Relaxed crystal structures

BC2N (Pmmn), relaxed in r2SCANh:
{"group": "Pmmn", "origin": 2, "cell": {"a": 6.927, "b": 2.466, "c": 4.332}, "sites": [["C", "2a", 0.25, 0.25, 0.7338], ["C", "2b", 0.25, 0.75, 0.8938], ["B", "2b", 0.25, 0.75, 0.2442], ["N", "2a", 0.25, 0.25, 0.4151]]}

BC2N (R3m), relaxed in r2SCANh:
{"group": "R3m", "cell": {"a": 2.526, "c": 12.547}, "sites": [["C", "3a", 0, 0, 0], ["B", "3a", 0, 0, 0.1296], ["N", "3a", 0, 0, 0.506], ["C", "3a", 0, 0, 0.6269]]}

BC8N (R3m), relaxed in r2SCANh:
{"group": "R3m", "cell": {"a": 2.519, "c": 30.981}, "sites": [["C", "3a", 0, 0, 0], ["B", "3a", 0, 0, 0.0518], ["N", "3a", 0, 0, 0.4034], ["C", "3a", 0, 0, 0.4516], ["C", "3a", 0, 0, 0.8013], ["C", "3a", 0, 0, 0.8511], ["C", "3a", 0, 0, 0.2009], ["C", "3a", 0, 0, 0.2506], ["C", "3a", 0, 0, 0.6004], ["C", "3a", 0, 0, 0.6501]]}

BC4N (P3m1), relaxed in r2SCANh:
{"group": "P3m1", "cell": {"a": 2.526, "c": 12.396}, "sites": [["C", "1a", 0, 0, 0], ["B", "1a", 0, 0, 0.1298], ["N", "1b", "1/3", "2/3", 0.1756], ["B", "1b", "1/3", "2/3", 0.2967], ["N", "1c", "2/3", "1/3", 0.342], ["C", "1c", "2/3", "1/3", 0.4628], ["C", "1a", 0, 0, 0.5037], ["C", "1a", 0, 0, 0.628], ["C", "1b", "1/3", "2/3", 0.6692], ["C", "1b", "1/3", "2/3", 0.7934], ["C", "1c", "2/3", "1/3", 0.8345], ["C", "1c", "2/3", "1/3", 0.9589]]}

BC4N (P3m1), relaxed in r2SCANh:
{"group": "P3m1", "cell": {"a": 2.512, "c": 12.55}, "sites": [["C", "1a", 0, 0, 0], ["B", "1a", 0, 0, 0.1294], ["N", "1b", "1/3", "2/3", 0.1753], ["B", "1b", "1/3", "2/3", 0.2957], ["N", "1a", 0, 0, 0.3412], ["C", "1a", 0, 0, 0.4614], ["C", "1b", "1/3", "2/3", 0.5025], ["C", "1b", "1/3", "2/3", 0.6269], ["C", "1a", 0, 0, 0.6684], ["C", "1a", 0, 0, 0.7927], ["C", "1b", "1/3", "2/3", 0.8341], ["C", "1b", "1/3", "2/3", 0.9588]]}

C (P63/mmc), relaxed in r2SCANh:
{"group": "P6_3/mmc", "cell": {"a": 2.498, "c": 4.158}, "sites": [["C", "4f", "1/3", "2/3", 0.0627]]}

BC2N (Pmm2), relaxed in r2SCANh:
{"group": "Pmm2", "cell": {"a": 2.523, "b": 2.549, "c": 3.622}, "sites": [["C", "1a", 0, 0, 0], ["C", "1c", 0.5, 0, 0.2344], ["B", "1d", 0.5, 0.5, 0.4919], ["N", "1b", 0, 0.5, 0.7492]]}

BC8N (Imm2), relaxed in r2SCANh:
{"group": "Imm2", "cell": {"a": 2.522, "b": 2.525, "c": 17.9}, "sites": [["C", "2a", 0, 0, 0], ["C", "2b", 0, 0.5, 0.5494], ["B", "2a", 0, 0, 0.5996], ["N", "2b", 0, 0.5, 0.1543], ["C", "2a", 0, 0, 0.2031], ["C", "2b", 0, 0.5, 0.7519], ["C", "2a", 0, 0, 0.8017], ["C", "2b", 0, 0.5, 0.3512], ["C", "2a", 0, 0, 0.4008], ["C", "2b", 0, 0.5, 0.9503]]}

BC2N (R3m), relaxed in r2SCANh:
{"group": "R3m", "cell": {"a": 2.526, "c": 37.444}, "sites": [["C", "3a", 0, 0, 0], ["B", "3a", 0, 0, 0.0436], ["N", "3a", 0, 0, 0.7252], ["B", "3a", 0, 0, 0.7656], ["N", "3a", 0, 0, 0.4473], ["B", "3a", 0, 0, 0.4877], ["N", "3a", 0, 0, 0.1691], ["C", "3a", 0, 0, 0.2093], ["C", "3a", 0, 0, 0.8894], ["C", "3a", 0, 0, 0.9307], ["C", "3a", 0, 0, 0.611], ["C", "3a", 0, 0, 0.653]]}

B5C2N5 (Amm2), relaxed in r2SCANh:
{"group": "Amm2", "cell": {"a": 2.486, "b": 6.972, "c": 12.981}, "sites": [["C", "2a", 0, 0, 0], ["C", "2b", 0.5, 0, 0.0529], ["B", "2b", 0.5, 0, 0.171], ["N", "2a", 0, 0, 0.2272], ["B", "2a", 0, 0, 0.338], ["N", "2b", 0.5, 0, 0.3939], ["B", "2b", 0.5, 0, 0.505], ["N", "2a", 0, 0, 0.5606], ["B", "2a", 0, 0, 0.6709], ["N", "2b", 0.5, 0, 0.7271], ["B", "2b", 0.5, 0, 0.837], ["N", "2a", 0, 0, 0.893]]}

B3C2N3 (Imm2), relaxed in r2SCANh:
{"group": "Imm2", "cell": {"a": 6.955, "b": 2.481, "c": 8.658}, "sites": [["C", "2a", 0, 0, 0], ["C", "2b", 0, 0.5, 0.0795], ["B", "2b", 0, 0.5, 0.2564], ["N", "2a", 0, 0, 0.341], ["B", "2a", 0, 0, 0.5069], ["N", "2b", 0, 0.5, 0.591], ["B", "2b", 0, 0.5, 0.7556], ["N", "2a", 0, 0, 0.8399]]}

BCN (Cmc21), relaxed in r2SCANh:
{"group": "Cmc2_1", "cell": {"a": 6.965, "b": 7.469, "c": 4.303}, "sites": [["C", "4a", 0, 0.0819, 0.005], ["C", "4a", 0, 0.0782, 0.3362], ["N", "4a", 0, 0.2463, 0.8561], ["B", "4a", 0, 0.2504, 0.5194], ["B", "4a", 0, 0.415, 0.0261], ["N", "4a", 0, 0.419, 0.3578]]}
